Relaxed structures: P-4m2 InGaAs2(001) [zincblende (100)] on Pnma LaAsTe(001)

4 cells of InGaAs2(001) on 2 of LaAsTe(001), with [010] along [100]; the film is strained by +1.3% and −4.3% in the plane and +1.5% along its normal. The learned potential PET-MAD placed the film on the substrate, for up to three pairs of terminations. DFT then relaxed up to 6 Å on each side of the interface, with the rest of the substrate held and the rest of the film rigid, and the same atoms of each slab alone.

The interface (52 As, 16 Ga, 16 In, 20 La and 20 Te atoms), relaxed in r2SCAN+rVV10:
124
Lattice="0 7.8981 0 -8.3667 0 0 0 0 61.44" pbc="T T F"
Te -7.319 3.256 6.554
Te -3.135 3.256 6.554
La -5.221 5.448 7.141
La -1.038 5.448 7.141
As -5.231 0.599 7.776
As -1.048 0.599 7.776
As -7.319 7.234 8.688
As -3.136 7.234 8.688
La -7.321 2.127 9.838
La -3.137 2.127 9.838
Te -5.228 4.531 10.084
Te -1.045 4.531 10.084
La -7.321 6.134 11.901
La -3.138 6.134 11.901
Te -5.229 0.729 11.955
Te -1.046 0.729 11.955
As -7.321 3.251 13.117
As -3.138 3.251 13.117
As -5.229 4.647 13.916
As -1.046 4.647 13.916
La -5.229 1.764 15.131
La -1.046 1.764 15.131
Te -7.321 7.169 15.077
Te -3.138 7.169 15.077
Te -7.321 3.22 17.135
Te -3.138 3.22 17.135
La -5.229 5.713 17.081
La -1.046 5.713 17.081
As -5.229 0.698 18.297
As -1.046 0.698 18.297
As -7.321 7.2 19.096
As -3.138 7.2 19.096
La -7.321 2.185 20.311
La -3.138 2.185 20.311
Te -5.229 4.678 20.257
Te -1.046 4.678 20.257
Te -5.229 0.729 22.315
Te -1.046 0.729 22.315
La -7.321 6.134 22.262
La -3.138 6.134 22.262
As -7.321 3.251 23.477
As -3.138 3.251 23.477
As -5.229 4.647 24.276
As -1.046 4.647 24.276
Te -7.321 7.169 25.438
Te -3.138 7.169 25.438
La -5.229 1.764 25.491
La -1.046 1.764 25.491
La -5.207 5.697 27.448
La -1.054 5.706 27.425
Te -7.328 3.237 27.499
Te -3.13 3.193 27.505
As -5.198 0.714 28.65
As -1.041 0.728 28.592
As -3.124 7.182 29.412
As -7.285 7.273 29.394
La -7.353 2.246 30.631
Te -5.251 4.591 30.598
Te -1.111 4.665 30.618
La -3.082 1.994 30.713
In -0.486 7.347 31.896
In -3.333 4.938 32.669
As -3.285 2.567 33.714
As -7.485 3.465 33.658
As -3.235 7.266 33.67
As -7.479 6.006 33.828
Ga -5.417 2.894 35.046
Ga -1.166 2.859 35.047
Ga -5.31 6.742 35.058
Ga -1.226 6.688 35.148
As -5.431 0.868 36.455
As -1.151 0.851 36.479
As -5.348 4.81 36.548
As -1.243 4.745 36.582
In -7.477 0.85 38.085
In -3.294 0.85 38.085
In -7.477 4.799 38.085
In -3.294 4.799 38.085
As -7.478 2.824 39.766
As -3.294 2.824 39.766
As -7.478 6.773 39.766
As -3.294 6.773 39.766
Ga -5.386 2.82 41.107
Ga -1.202 2.82 41.107
Ga -5.386 6.769 41.107
Ga -1.202 6.769 41.107
As -5.385 0.847 42.533
As -1.202 0.847 42.533
As -5.385 4.796 42.533
As -1.202 4.796 42.533
In -7.477 0.85 44.105
In -3.294 0.85 44.105
In -7.477 4.799 44.105
In -3.294 4.799 44.105
As -7.478 2.824 45.786
As -3.294 2.824 45.786
As -7.478 6.773 45.786
As -3.294 6.773 45.786
Ga -5.386 2.82 47.127
Ga -1.202 2.82 47.127
Ga -5.386 6.769 47.127
Ga -1.202 6.769 47.127
As -5.385 0.847 48.553
As -1.202 0.847 48.553
As -5.385 4.796 48.553
As -1.202 4.796 48.553
In -7.477 0.85 50.125
In -3.294 0.85 50.125
In -7.477 4.799 50.125
In -3.294 4.799 50.125
As -7.476 2.837 51.802
As -3.292 2.811 51.802
As -7.475 6.76 51.802
As -3.292 6.786 51.802
Ga -5.383 2.822 53.176
Ga -1.202 2.825 53.176
Ga -5.385 6.774 53.176
Ga -1.2 6.772 53.176
As -5.772 0.851 54.679
As -0.809 0.851 54.681
As -4.993 4.8 54.681
As -1.589 4.8 54.679
In -3.291 0.837 54.897
In -7.474 4.786 54.897

The strained slab of P-4m2 InGaAs2(001) [zincblende (100)] alone (32 As, 16 Ga and 16 In atoms), relaxed in r2SCAN+rVV10:
64
Lattice="0 7.8981 0 -8.3667 0 0 0 0 35.84" pbc="T T F"
In -7.463 0.834 7.079
In -3.279 4.783 7.08
As -7.463 6.255 7.45
As -3.28 2.306 7.45
As -7.463 3.31 7.45
As -3.28 7.259 7.451
Ga -5.371 2.808 8.894
Ga -1.188 2.808 8.894
Ga -5.372 6.757 8.894
Ga -1.188 6.757 8.894
As -5.391 0.833 10.351
As -1.168 0.833 10.351
As -5.351 4.782 10.351
As -1.207 4.782 10.351
In -7.463 0.833 11.918
In -3.279 0.833 11.918
In -7.463 4.782 11.918
In -3.279 4.782 11.918
As -7.463 2.807 13.6
As -3.28 2.807 13.6
As -7.463 6.756 13.6
As -3.28 6.756 13.6
Ga -5.371 2.804 14.941
Ga -1.188 2.804 14.941
Ga -5.371 6.753 14.941
Ga -1.188 6.753 14.941
As -5.371 0.831 16.366
As -1.188 0.831 16.366
As -5.371 4.78 16.366
As -1.188 4.78 16.366
In -7.463 0.833 17.938
In -3.279 0.833 17.938
In -7.463 4.782 17.938
In -3.279 4.782 17.938
As -7.463 2.807 19.62
As -3.28 2.807 19.62
As -7.463 6.756 19.62
As -3.28 6.756 19.62
Ga -5.371 2.804 20.961
Ga -1.188 2.804 20.961
Ga -5.371 6.753 20.961
Ga -1.188 6.753 20.961
As -5.371 0.831 22.386
As -1.188 0.831 22.386
As -5.371 4.78 22.386
As -1.188 4.78 22.386
In -7.463 0.833 23.958
In -3.279 0.833 23.958
In -7.463 4.782 23.958
In -3.279 4.782 23.958
As -7.461 2.82 25.636
As -3.277 2.794 25.636
As -7.461 6.743 25.636
As -3.278 6.769 25.636
Ga -5.369 2.806 27.009
Ga -1.187 2.808 27.009
Ga -5.371 6.758 27.009
Ga -1.185 6.755 27.009
As -5.758 0.834 28.513
As -0.795 0.834 28.514
As -4.978 4.784 28.514
As -1.575 4.784 28.513
In -3.276 0.82 28.73
In -7.46 4.769 28.73

The interface (52 As, 16 Ga, 16 In, 20 La and 20 Te atoms), relaxed in r2SCAN+rVV10:
124
Lattice="0 7.8981 0 -8.3667 0 0 0 0 61.44" pbc="T T F"
Te -7.319 3.256 6.567
Te -3.135 3.256 6.567
La -5.221 5.448 7.154
La -1.038 5.448 7.154
As -5.231 0.599 7.789
As -1.048 0.599 7.789
As -7.319 7.234 8.701
As -3.136 7.234 8.701
La -7.321 2.127 9.851
La -3.137 2.127 9.851
Te -5.228 4.531 10.097
Te -1.045 4.531 10.097
La -7.321 6.134 11.914
La -3.138 6.134 11.914
Te -5.229 0.729 11.968
Te -1.046 0.729 11.968
As -7.321 3.251 13.13
As -3.138 3.251 13.13
As -5.229 4.647 13.929
As -1.046 4.647 13.929
La -5.229 1.764 15.144
La -1.046 1.764 15.144
Te -7.321 7.169 15.091
Te -3.138 7.169 15.091
Te -7.321 3.22 17.148
Te -3.138 3.22 17.148
La -5.229 5.713 17.095
La -1.046 5.713 17.095
As -5.229 0.698 18.31
As -1.046 0.698 18.31
As -7.321 7.2 19.109
As -3.138 7.2 19.109
La -7.321 2.185 20.324
La -3.138 2.185 20.324
Te -5.229 4.678 20.271
Te -1.046 4.678 20.271
Te -5.229 0.729 22.328
Te -1.046 0.729 22.328
La -7.321 6.134 22.275
La -3.138 6.134 22.275
As -7.321 3.251 23.49
As -3.138 3.251 23.49
As -5.229 4.647 24.289
As -1.046 4.647 24.289
La -5.229 1.764 25.504
La -1.046 1.764 25.504
Te -7.321 7.169 25.451
Te -3.138 7.169 25.451
Te -3.138 3.24 27.441
Te -7.321 3.295 27.41
La -5.214 5.706 27.46
La -1.062 5.705 27.461
As -5.237 0.631 28.649
As -1.039 0.631 28.649
As -3.138 7.115 29.499
As -7.322 7.221 29.59
La -7.322 2.298 30.431
La -3.139 2.084 30.507
Te -5.173 4.625 30.709
Te -1.105 4.625 30.711
Ga -3.141 4.749 32.566
Ga -7.326 0.1 33.341
As -7.327 2.448 33.51
As -3.143 2.459 33.499
As -3.142 6.942 33.48
As -7.326 5.747 33.585
In -5.152 6.377 35.103
In -1.133 6.376 35.103
In -5.181 2.432 35.152
In -1.105 2.432 35.152
As -5.24 0.443 36.818
As -1.046 0.442 36.819
As -5.226 4.422 36.815
As -1.061 4.422 36.815
Ga -7.327 0.465 38.153
Ga -3.143 0.465 38.153
Ga -7.327 4.414 38.153
Ga -3.143 4.414 38.153
As -7.326 2.441 39.579
As -3.143 2.441 39.579
As -7.326 6.39 39.579
As -3.143 6.39 39.579
In -5.235 2.444 41.151
In -1.051 2.444 41.151
In -5.235 6.393 41.151
In -1.051 6.393 41.151
As -5.235 0.469 42.832
As -1.052 0.469 42.832
As -5.235 4.418 42.832
As -1.052 4.418 42.832
Ga -7.327 0.465 44.173
Ga -3.143 0.465 44.173
Ga -7.327 4.414 44.173
Ga -3.143 4.414 44.173
As -7.326 2.441 45.599
As -3.143 2.441 45.599
As -7.326 6.39 45.599
As -3.143 6.39 45.599
In -5.235 2.444 47.171
In -1.051 2.444 47.171
In -5.235 6.393 47.171
In -1.051 6.393 47.171
As -5.235 0.469 48.852
As -1.052 0.469 48.852
As -5.235 4.418 48.852
As -1.052 4.418 48.852
Ga -7.327 0.465 50.193
Ga -3.143 0.465 50.193
Ga -7.327 4.414 50.193
Ga -3.143 4.414 50.193
As -7.327 2.437 51.611
As -3.144 2.444 51.613
As -7.327 6.393 51.613
As -3.143 6.386 51.611
In -5.236 2.442 53.203
In -1.05 2.442 53.203
In -5.234 6.391 53.203
In -1.052 6.391 53.203
As -5.438 0.468 54.971
Ga -3.139 0.47 54.99
As -0.841 0.467 54.972
Ga -7.323 4.419 54.99
As -5.024 4.416 54.972
As -1.255 4.417 54.971

The strained slab of P-4m2 InGaAs2(001) [zincblende (100)] alone (32 As, 16 Ga and 16 In atoms), relaxed in r2SCAN+rVV10:
64
Lattice="0 7.8981 0 -8.3667 0 0 0 0 35.84" pbc="T T F"
Ga -7.329 0.31 7.09
Ga -3.146 4.26 7.09
As -3.146 1.958 7.18
As -7.33 2.612 7.179
As -7.329 5.907 7.18
As -3.146 6.562 7.179
In -5.238 2.286 8.855
In -1.054 2.285 8.856
In -5.238 6.234 8.856
In -1.054 6.235 8.855
As -5.242 0.311 10.545
As -1.05 0.311 10.545
As -5.234 4.26 10.545
As -1.059 4.26 10.545
Ga -7.33 0.314 11.88
Ga -3.146 0.314 11.88
Ga -7.33 4.263 11.88
Ga -3.146 4.263 11.88
As -7.33 2.289 13.305
As -3.146 2.289 13.305
As -7.33 6.239 13.305
As -3.146 6.239 13.305
In -5.238 2.292 14.877
In -1.054 2.292 14.877
In -5.238 6.241 14.877
In -1.054 6.241 14.877
As -5.238 0.317 16.559
As -1.055 0.317 16.559
As -5.238 4.266 16.559
As -1.055 4.266 16.559
Ga -7.33 0.314 17.9
Ga -3.146 0.314 17.9
Ga -7.33 4.263 17.9
Ga -3.146 4.263 17.9
As -7.33 2.289 19.325
As -3.146 2.289 19.325
As -7.33 6.239 19.325
As -3.146 6.239 19.325
In -5.238 2.292 20.897
In -1.054 2.292 20.897
In -5.238 6.241 20.897
In -1.054 6.241 20.897
As -5.238 0.317 22.579
As -1.055 0.317 22.579
As -5.238 4.266 22.579
As -1.055 4.266 22.579
Ga -7.33 0.314 23.92
Ga -3.146 0.314 23.92
Ga -7.33 4.263 23.92
Ga -3.146 4.263 23.92
As -7.33 2.286 25.338
As -3.147 2.292 25.34
As -7.33 6.241 25.34
As -3.147 6.235 25.338
In -5.239 2.29 26.929
In -1.053 2.291 26.93
In -5.237 6.24 26.93
In -1.056 6.239 26.929
As -5.441 0.316 28.697
Ga -3.143 0.318 28.717
As -0.844 0.315 28.698
Ga -7.326 4.268 28.717
As -5.027 4.264 28.698
As -1.258 4.265 28.697
